Relaxed point defects in Zr3TiO (Pm-3m)

Each is one defect in a periodic cell, named by the atoms that it adds and removes. Nearby atoms may have rearranged, and its site needn't be the most stable one. Unless it was free, the lattice is the bulk crystal's, which may come from another functional.

One interstitial He atom (HeO10Ti10Zr30), relaxed in r2SCAN with the lattice free:
51
Lattice="-0.0064 8.958 -0.007 8.9641 13.4272 4.4699 4.5052 -13.4332 -8.9679" pbc="T T T"
He 5.465 -3.514 -7.998
O 6.721 -2.266 -6.757
Zr 4.505 -6.745 -6.703
O 6.749 -6.749 -6.729
Zr 8.989 -2.207 -6.715
Zr 6.753 -0.009 -6.731
Zr 9 2.18 -6.717
Zr 6.873 -4.542 -6.609
Zr 4.439 -2.102 -6.613
Ti 4.505 -4.476 -4.487
Zr 6.76 -2.196 -4.488
Ti 4.477 0.01 -4.475
Ti 8.985 -0.016 -4.497
Zr 6.771 2.176 -4.482
Zr 11.235 2.242 -4.486
Ti 8.99 4.467 -4.493
Zr 11.232 6.716 -4.505
O 2.245 2.25 -2.273
Zr 4.5 2.269 -2.306
Zr 2.271 4.5 -2.315
Zr 6.768 4.479 -2.305
Zr 11.157 4.491 -2.261
Zr 4.487 6.722 -2.28
O 6.73 6.714 -2.255
O 11.219 6.721 -2.263
Zr 8.974 6.766 -2.258
O 11.186 11.196 -2.254
O 2.245 -2.23 -2.237
Zr 2.238 0.013 -2.209
O 6.734 2.236 -2.249
Zr 8.97 2.195 -2.235
Zr 6.698 8.955 -2.211
Zr 11.256 8.96 -2.213
Zr 2.374 2.372 -0.063
Ti -0.002 4.494 -0.002
Ti 4.509 4.487 -0.027
Zr 2.258 6.691 -0.003
Zr 6.73 6.688 -0.008
Ti 4.485 8.95 -0.01
Ti 8.958 8.952 -0.013
Zr 6.696 11.227 -0.018
Zr 11.175 11.255 -0.001
Ti 8.958 13.437 -0.012
Zr 11.186 15.642 -0.027
Zr 6.68 8.948 2.22
O 6.716 11.179 2.217
Zr 8.962 11.162 2.228
Zr 6.757 13.424 2.249
O 6.728 15.664 2.23
Zr 8.968 15.714 2.24
Ti 8.885 13.335 4.391
